Relaxed structures from a DFT study of the As vacancy at the Ga core of the 30° Shockley partial in GaAs (F-43m)

They can include metastable forms and reference structures, such as a clean host or a free molecule. Learned potentials proposed many of the starting structures, and made any amorphous part.

The defect in the dipole's cell (As287Ga288, charge -2, net moment 1 μB), relaxed in r2SCAN:
575
Lattice="21.4436 -19.6645 0.9696 20.3312 19.6645 -0.8532 0 0 16.0337" pbc="T T T"
As 12.49 9.417 -0.341
Ga 28.726 10.241 -0.304
As 17.201 6.132 -0.177
As 24.168 6.113 -0.155
Ga 26.477 6.924 -0.215
As 19.494 9.394 -0.162
As 26.436 9.381 -0.22
Ga 14.825 10.225 -0.224
Ga 21.813 10.205 -0.162
As 14.842 12.686 -0.195
Ga 24.124 13.481 -0.157
As 21.943 2.846 -0.063
Ga 17.264 3.677 -0.112
Ga 24.256 3.658 -0.085
Ga 19.524 6.938 -0.149
As 21.811 12.661 -0.127
Ga 17.176 13.491 -0.131
As 24.153 15.936 -0.081
As 17.232 15.947 -0.049
Ga 19.567 16.772 -0.026
As 12.906 -0.43 0.101
As 19.765 -0.41 0.078
Ga 15.171 0.4 0.057
Ga 22.081 0.392 0.073
Ga 19.876 -2.862 0.187
As 27.049 -0.342 0.152
Ga 29.584 0.566 0.197
Ga 12.954 -2.886 0.274
Ga 26.91 -2.8 0.298
As 29.283 -6.926 0.43
Ga 10.727 -6.249 0.462
As 10.718 -3.842 0.471
As 8.395 -6.992 0.587
Ga 31.558 -5.928 0.592
As 31.495 -3.388 0.623
Ga 6.123 -2.875 0.723
Ga 33.913 -2.748 0.876
As 6.206 -0.409 0.893
Ga 3.948 0.419 0.958
As 41.194 -0.428 1.089
Ga 38.901 0.406 1.141
As 33.953 -0.297 1.192
As 4.221 2.873 1.2
Ga 6.586 3.672 1.274
As 6.638 6.135 1.375
Ga 34.483 3.747 1.455
As 34.522 6.192 1.503
As 32.185 3.019 1.614
Ga 8.984 6.927 1.561
Ga 29.905 7.013 1.646
Ga 11.319 10.271 1.631
As 11.419 2.797 1.686
As 13.688 6.128 1.73
As 29.891 9.45 1.676
Ga 27.751 3.631 1.84
Ga 13.734 3.666 1.8
As 27.64 6.104 1.775
Ga 16.017 6.945 1.811
Ga 23.006 6.926 1.85
As 15.998 9.404 1.792
As 22.967 9.381 1.838
Ga 18.325 10.213 1.839
Ga 25.279 10.193 1.795
As 25.266 12.646 1.83
As 9.512 -0.606 1.932
As 25.43 2.836 1.911
As 18.445 2.855 1.915
Ga 20.762 3.663 1.923
As 20.69 6.118 1.863
As 18.334 12.67 1.873
Ga 20.657 13.485 1.887
Ga 23.024 16.773 1.949
Ga 25.64 0.374 2.028
Ga 31.599 0.618 1.971
As 20.704 15.941 1.969
As 16.286 -0.412 2.106
As 23.299 -0.417 2.067
Ga 11.698 0.368 2.08
Ga 18.59 0.404 2.071
As 18.722 -16.793 2.184
Ga 21.034 -15.964 2.161
As 21.101 -13.508 2.241
As 21.055 -3.682 2.198
Ga 16.403 -2.864 2.214
Ga 23.371 -2.869 2.208
Ga 16.492 -12.666 2.29
Ga 23.422 -12.69 2.258
As 16.502 -10.215 2.32
As 23.445 -10.234 2.292
Ga 18.81 -9.402 2.284
Ga 25.77 -9.418 2.343
As 25.764 -6.964 2.327
As 18.793 -6.949 2.27
Ga 14.152 -6.142 2.34
Ga 21.106 -6.135 2.262
As 14.106 -3.69 2.288
As 28.04 -3.697 2.331
Ga 11.876 -9.427 2.446
Ga 28.09 -6.139 2.409
As 30.446 -10.259 2.499
As 11.86 -6.986 2.478
Ga 9.545 -2.958 2.453
As 32.772 -6.913 2.565
Ga 7.235 -6.193 2.611
As 7.249 -3.756 2.679
Ga 30.208 -2.484 2.674
Ga 35.112 -6.124 2.76
As 35.152 -3.666 2.831
Ga 37.507 -2.881 2.925
Ga 7.522 0.396 2.885
As 2.825 -0.425 2.962
Ga 0.536 0.411 3.017
As 37.681 -0.42 3.093
Ga 35.373 0.395 3.127
As 7.781 2.834 3.285
As 35.602 2.864 3.413
Ga 33.364 6.977 3.527
Ga 10.159 3.584 3.607
Ga 31.01 3.822 3.606
As 10.162 6.072 3.601
As 31.038 6.244 3.64
As 28.903 2.569 3.725
Ga 12.49 6.934 3.706
As 12.488 9.412 3.663
Ga 28.737 10.224 3.706
As 14.933 2.849 3.847
As 17.194 6.124 3.831
As 24.175 6.107 3.847
Ga 26.487 6.923 3.78
As 19.49 9.39 3.845
As 26.439 9.38 3.786
Ga 14.819 10.23 3.781
Ga 21.81 10.203 3.846
As 14.832 12.695 3.806
Ga 29.212 -0.31 3.877
As 21.938 2.845 3.935
Ga 24.249 3.647 3.895
Ga 17.259 3.667 3.898
Ga 19.518 6.933 3.859
As 21.813 12.661 3.88
Ga 17.166 13.496 3.877
Ga 24.128 13.48 3.85
As 24.169 15.939 3.928
Ga 22.102 0.393 4.047
As 17.214 15.953 3.959
Ga 19.545 16.775 3.982
As 26.734 -0.474 4.074
As 19.795 -0.418 4.066
Ga 15.075 0.4 4.092
As 22.176 -16.79 4.16
Ga 17.566 -15.967 4.201
Ga 24.509 -15.962 4.177
As 17.58 -3.689 4.214
Ga 19.884 -2.87 4.19
As 12.758 -0.435 4.181
As 17.63 -13.509 4.277
As 24.579 -13.506 4.266
Ga 19.94 -12.691 4.252
Ga 26.914 -12.694 4.337
As 19.958 -10.235 4.285
Ga 15.341 -9.413 4.334
Ga 22.273 -9.423 4.292
As 15.325 -6.963 4.326
As 22.255 -6.972 4.278
Ga 24.575 -6.169 4.315
Ga 17.629 -6.141 4.275
As 24.497 -3.726 4.251
Ga 12.939 -2.883 4.294
Ga 26.802 -2.917 4.278
As 13.043 -10.248 4.414
As 26.945 -10.233 4.362
As 29.29 -6.948 4.44
Ga 29.28 -9.415 4.479
Ga 10.682 -6.152 4.487
As 10.646 -3.69 4.506
As 31.654 -3.623 4.489
As 8.387 -6.995 4.598
Ga 31.619 -6.086 4.552
Ga 32.044 0.61 4.618
Ga 6.157 -2.905 4.726
Ga 34.003 -2.842 4.853
As 6.338 -0.439 4.876
Ga 4.038 0.412 4.957
As 34.224 -0.397 5.135
As 41.104 -0.422 5.1
Ga 38.799 0.41 5.15
As 4.235 2.871 5.204
Ga 6.588 3.679 5.273
Ga 34.466 3.73 5.427
As 6.639 6.138 5.379
As 32.187 2.924 5.527
As 34.516 6.174 5.509
Ga 8.984 6.924 5.568
As 11.385 2.782 5.71
Ga 27.744 3.543 5.697
As 27.645 6.042 5.744
As 13.677 6.112 5.742
Ga 29.902 6.981 5.673
As 29.889 9.423 5.695
Ga 11.328 10.246 5.651
Ga 13.725 3.645 5.816
Ga 16.01 6.935 5.819
Ga 23.008 6.921 5.848
As 15.992 9.397 5.795
As 22.965 9.377 5.844
Ga 18.321 10.207 5.845
Ga 25.277 10.186 5.8
As 25.259 12.638 5.842
As 25.411 2.82 5.899
As 18.453 2.854 5.92
Ga 20.768 3.662 5.927
As 20.691 6.117 5.868
As 18.332 12.665 5.875
Ga 20.654 13.483 5.891
Ga 23.017 16.774 5.946
Ga 18.623 0.403 6.049
Ga 25.551 0.368 6.047
As 20.7 15.94 5.966
As 16.33 -0.421 6.065
As 23.24 -0.437 6.079
As 30.305 -0.449 6.093
As 18.697 -16.793 6.193
Ga 21.017 -15.965 6.171
As 21.092 -13.509 6.25
As 21.035 -3.695 6.216
Ga 16.418 -2.875 6.211
Ga 23.346 -2.887 6.23
Ga 11.629 0.373 6.242
Ga 16.486 -12.679 6.295
Ga 23.414 -12.687 6.269
As 16.494 -10.227 6.33
As 23.444 -10.232 6.301
Ga 18.803 -9.413 6.295
As 18.783 -6.96 6.284
As 25.771 -6.964 6.334
Ga 14.163 -6.166 6.336
Ga 21.095 -6.148 6.276
As 14.127 -3.713 6.276
As 28.087 -3.68 6.319
Ga 11.877 -9.46 6.426
Ga 25.772 -9.419 6.355
As 11.871 -7.022 6.43
Ga 28.099 -6.131 6.416
Ga 30.453 -2.86 6.447
As 30.448 -10.267 6.509
As 32.785 -6.95 6.591
Ga 7.23 -6.214 6.626
Ga 9.528 -3.012 6.613
As 7.224 -3.775 6.715
Ga 35.117 -6.137 6.781
As 35.16 -3.674 6.874
Ga 37.505 -2.873 6.946
As 2.819 -0.421 6.922
Ga 0.532 0.415 6.978
Ga 7.336 0.424 6.967
As 37.619 -0.408 7.146
As 9.515 -0.617 7.242
Ga 35.299 0.452 7.228
As 7.754 2.846 7.298
As 35.565 2.902 7.43
Ga 33.365 6.974 7.537
Ga 10.151 3.595 7.632
Ga 31.085 3.675 7.602
As 10.154 6.076 7.614
As 31.071 6.143 7.635
Ga 12.489 6.928 7.722
As 12.492 9.4 7.683
Ga 28.728 10.214 7.709
As 28.813 2.848 7.796
As 17.201 6.132 7.839
Ga 26.487 6.884 7.761
As 26.44 9.35 7.779
Ga 14.825 10.218 7.791
As 14.844 12.68 7.816
As 21.941 2.841 7.943
As 14.958 2.853 7.857
Ga 24.254 3.646 7.903
Ga 17.275 3.677 7.904
As 24.17 6.101 7.85
Ga 19.525 6.936 7.867
As 19.488 9.392 7.854
Ga 21.808 10.2 7.853
As 21.801 12.657 7.889
Ga 17.176 13.49 7.883
Ga 24.114 13.473 7.858
As 24.13 15.929 7.936
Ga 28.979 0.411 7.951
As 17.232 15.946 7.961
Ga 19.561 16.774 7.989
As 12.978 -0.458 8.134
As 19.766 -0.42 8.086
As 26.695 -0.44 8.076
Ga 15.23 0.411 8.071
Ga 22.072 0.389 8.07
As 22.175 -16.79 8.16
Ga 17.55 -15.966 8.213
Ga 24.509 -15.962 8.18
As 17.57 -3.69 8.229
As 24.544 -3.698 8.249
Ga 19.873 -2.873 8.207
As 17.624 -13.507 8.288
As 24.579 -13.506 8.27
Ga 19.937 -12.69 8.262
Ga 26.915 -12.7 8.346
As 19.961 -10.233 8.295
Ga 15.335 -9.42 8.345
Ga 22.278 -9.416 8.301
As 15.317 -6.968 8.34
As 22.267 -6.962 8.287
Ga 24.589 -6.15 8.319
Ga 17.622 -6.144 8.287
Ga 12.993 -2.921 8.293
Ga 26.872 -2.887 8.279
As 13.03 -10.241 8.426
As 26.946 -10.238 8.373
As 29.29 -6.952 8.449
Ga 29.28 -9.42 8.487
Ga 10.734 -6.309 8.473
As 10.759 -3.899 8.483
As 31.653 -3.637 8.519
As 8.395 -7.015 8.602
Ga 31.624 -6.104 8.57
Ga 6.097 -2.903 8.736
Ga 33.999 -2.815 8.89
As 6.129 -0.43 8.897
Ga 3.884 0.435 8.981
As 41.166 -0.424 9.093
Ga 38.874 0.411 9.129
As 34.143 -0.366 9.248
As 4.212 2.879 9.218
Ga 6.581 3.676 9.296
As 6.633 6.137 9.396
Ga 34.476 3.743 9.485
As 34.522 6.186 9.528
As 32.182 2.985 9.643
Ga 8.98 6.927 9.583
As 11.434 2.808 9.699
Ga 29.92 6.977 9.65
As 29.897 9.421 9.687
Ga 11.327 10.247 9.666
As 9.584 -0.624 9.785
Ga 13.751 3.675 9.823
Ga 27.696 3.663 9.831
As 13.69 6.136 9.756
As 27.633 6.119 9.781
Ga 16.021 6.948 9.83
As 15.996 9.407 9.812
As 22.97 9.377 9.85
Ga 25.283 10.184 9.795
As 25.268 12.64 9.837
As 25.4 2.841 9.927
As 18.459 2.855 9.933
Ga 20.776 3.661 9.941
As 20.697 6.116 9.878
Ga 23.014 6.92 9.861
Ga 18.324 10.214 9.858
As 18.328 12.672 9.893
Ga 20.651 13.485 9.906
As 30.043 -0.422 10.009
As 20.691 15.942 9.988
Ga 23.011 16.77 9.97
As 16.328 -0.414 10.121
As 23.241 -0.427 10.095
Ga 11.778 0.389 10.068
Ga 18.63 0.406 10.096
Ga 25.54 0.389 10.074
As 18.706 -16.791 10.194
Ga 21.022 -15.963 10.175
As 21.053 -3.687 10.221
Ga 16.422 -2.869 10.233
Ga 23.37 -2.879 10.234
As 21.096 -13.507 10.257
Ga 16.492 -12.672 10.31
Ga 23.418 -12.688 10.278
As 16.5 -10.221 10.34
As 23.444 -10.231 10.31
Ga 18.808 -9.407 10.303
As 18.791 -6.954 10.291
As 25.766 -6.962 10.342
Ga 21.103 -6.14 10.283
As 14.13 -3.708 10.309
As 28.054 -3.689 10.34
Ga 25.77 -9.417 10.363
Ga 14.164 -6.161 10.355
Ga 28.094 -6.142 10.425
Ga 9.563 -3.014 10.418
Ga 30.373 -2.828 10.417
Ga 32.172 0.654 10.38
As 30.446 -10.263 10.521
Ga 11.881 -9.452 10.46
As 11.873 -7.014 10.49
As 32.79 -6.948 10.608
Ga 7.238 -6.199 10.62
As 7.251 -3.755 10.684
Ga 35.129 -6.151 10.787
Ga 7.49 0.401 10.789
As 35.182 -3.695 10.873
Ga 37.533 -2.893 10.952
As 2.791 -0.427 10.98
Ga 0.506 0.416 11.031
As 37.778 -0.439 11.136
Ga 35.502 0.372 11.205
As 7.802 2.821 11.287
As 35.609 2.859 11.44
Ga 10.181 3.59 11.631
As 10.164 6.076 11.617
Ga 33.381 6.995 11.555
Ga 31.097 3.845 11.67
As 31.056 6.263 11.666
Ga 12.491 6.945 11.738
As 12.483 9.427 11.709
Ga 28.741 10.231 11.709
As 28.856 2.864 11.828
As 17.201 6.129 11.848
Ga 26.479 6.944 11.794
As 26.439 9.396 11.796
Ga 14.821 10.229 11.808
As 14.829 12.692 11.845
As 14.947 2.857 11.866
Ga 17.272 3.672 11.916
Ga 24.253 3.652 11.938
As 24.177 6.111 11.868
Ga 19.526 6.935 11.876
As 19.495 9.392 11.861
Ga 21.816 10.204 11.86
As 21.816 12.662 11.894
Ga 17.165 13.492 11.905
Ga 24.133 13.479 11.862
As 24.175 15.939 11.936
Ga 28.944 0.39 12.045
As 21.946 2.847 11.964
As 17.21 15.947 11.999
Ga 19.544 16.772 12.012
As 19.817 -0.411 12.112
As 26.666 -0.423 12.126
Ga 15.107 0.408 12.087
Ga 22.132 0.398 12.117
As 22.168 -16.787 12.174
Ga 17.567 -15.964 12.222
Ga 24.504 -15.959 12.198
As 17.589 -3.682 12.239
Ga 19.894 -2.864 12.217
As 12.802 -0.435 12.152
As 17.637 -13.504 12.297
As 24.578 -13.502 12.284
Ga 19.946 -12.684 12.272
As 19.965 -10.226 12.305
Ga 22.282 -9.409 12.311
As 22.27 -6.954 12.297
Ga 17.636 -6.134 12.296
Ga 24.591 -6.14 12.33
As 24.545 -3.689 12.265
Ga 12.949 -2.887 12.297
Ga 26.868 -2.868 12.314
Ga 26.914 -12.69 12.359
As 13.051 -10.233 12.44
As 26.948 -10.227 12.381
Ga 15.35 -9.405 12.356
As 15.332 -6.956 12.351
Ga 29.282 -9.404 12.497
As 29.296 -6.933 12.458
Ga 10.688 -6.154 12.478
As 10.656 -3.692 12.486
As 31.644 -3.576 12.502
As 8.391 -6.988 12.606
Ga 31.623 -6.055 12.569
Ga 6.163 -2.897 12.738
As 6.368 -0.433 12.839
Ga 34.026 -2.843 12.88
Ga 4.054 0.41 12.943
Ga 32.268 0.643 12.859
As 41.13 -0.426 13.14
As 34.398 -0.43 13.236
Ga 38.839 0.412 13.204
As 4.241 2.868 13.215
Ga 6.601 3.664 13.291
As 6.647 6.131 13.391
Ga 34.505 3.756 13.467
As 34.54 6.2 13.535
As 32.229 2.985 13.627
Ga 8.989 6.929 13.586
As 11.406 2.802 13.715
Ga 29.908 7.032 13.688
As 29.892 9.465 13.707
Ga 11.308 10.304 13.687
Ga 13.735 3.659 13.834
Ga 27.706 3.693 13.821
As 13.688 6.123 13.762
As 27.632 6.148 13.793
Ga 16.018 6.943 13.837
As 16 9.402 13.817
Ga 25.28 10.194 13.819
As 18.455 2.858 13.942
As 20.695 6.119 13.888
Ga 23.01 6.927 13.873
As 22.969 9.382 13.861
Ga 18.329 10.21 13.864
As 25.265 12.646 13.856
As 18.339 12.667 13.897
Ga 20.662 13.484 13.909
As 30.296 -0.307 14.006
As 25.422 2.846 13.953
Ga 20.771 3.665 13.956
As 20.712 15.94 13.987
Ga 23.034 16.775 13.965
As 16.315 -0.412 14.09
Ga 11.607 0.376 14.147
Ga 18.613 0.407 14.078
As 18.706 -16.788 14.214
Ga 21.024 -15.96 14.192
As 21.063 -3.673 14.236
Ga 16.41 -2.864 14.227
As 23.321 -0.404 14.155
Ga 25.671 0.398 14.201
As 21.099 -13.502 14.269
Ga 16.505 -12.66 14.317
Ga 23.42 -12.678 14.289
As 23.452 -10.22 14.319
Ga 18.815 -9.396 14.314
As 18.797 -6.942 14.305
As 25.781 -6.941 14.349
Ga 21.111 -6.127 14.295
As 14.116 -3.693 14.299
Ga 23.38 -2.857 14.255
As 16.508 -10.209 14.352
Ga 11.88 -9.423 14.444
Ga 25.779 -9.401 14.373
As 11.865 -6.984 14.45
Ga 14.16 -6.144 14.353
Ga 28.106 -6.098 14.43
As 28.09 -3.639 14.353
Ga 30.412 -2.732 14.435
As 30.447 -10.255 14.526
Ga 7.235 -6.196 14.64
Ga 9.533 -2.964 14.574
As 32.744 -6.864 14.651
As 7.237 -3.759 14.724
Ga 35.102 -6.126 14.815
As 35.123 -3.671 14.928
As 2.861 -0.422 14.934
Ga 7.404 0.406 14.944
Ga 37.485 -2.875 14.983
As 9.578 -0.598 15.042
Ga 0.57 0.413 15.006
As 37.667 -0.415 15.204
Ga 35.356 0.433 15.328
As 7.766 2.837 15.312
As 35.597 2.896 15.458
Ga 10.156 3.586 15.644
As 10.159 6.074 15.627
Ga 33.386 7.023 15.555
Ga 31.094 3.82 15.657
As 31.081 6.25 15.657
Ga 12.487 6.938 15.734
As 28.859 2.911 15.815
As 14.95 2.849 15.873
As 22.188 -16.789 16.177
Ga 17.57 -15.96 16.239
Ga 24.521 -15.963 16.197
As 17.568 -3.675 16.245
As 17.637 -13.5 16.308
As 24.587 -13.505 16.285
Ga 19.947 -12.68 16.282
As 19.973 -10.221 16.312
Ga 22.289 -9.399 16.319
As 22.287 -6.941 16.304
Ga 17.624 -6.127 16.304
Ga 24.611 -6.115 16.338
As 24.583 -3.655 16.268
Ga 26.924 -12.697 16.359
As 13.039 -10.198 16.445
As 26.952 -10.23 16.387
Ga 15.344 -9.392 16.363
As 15.317 -6.942 16.358
Ga 29.285 -9.401 16.502
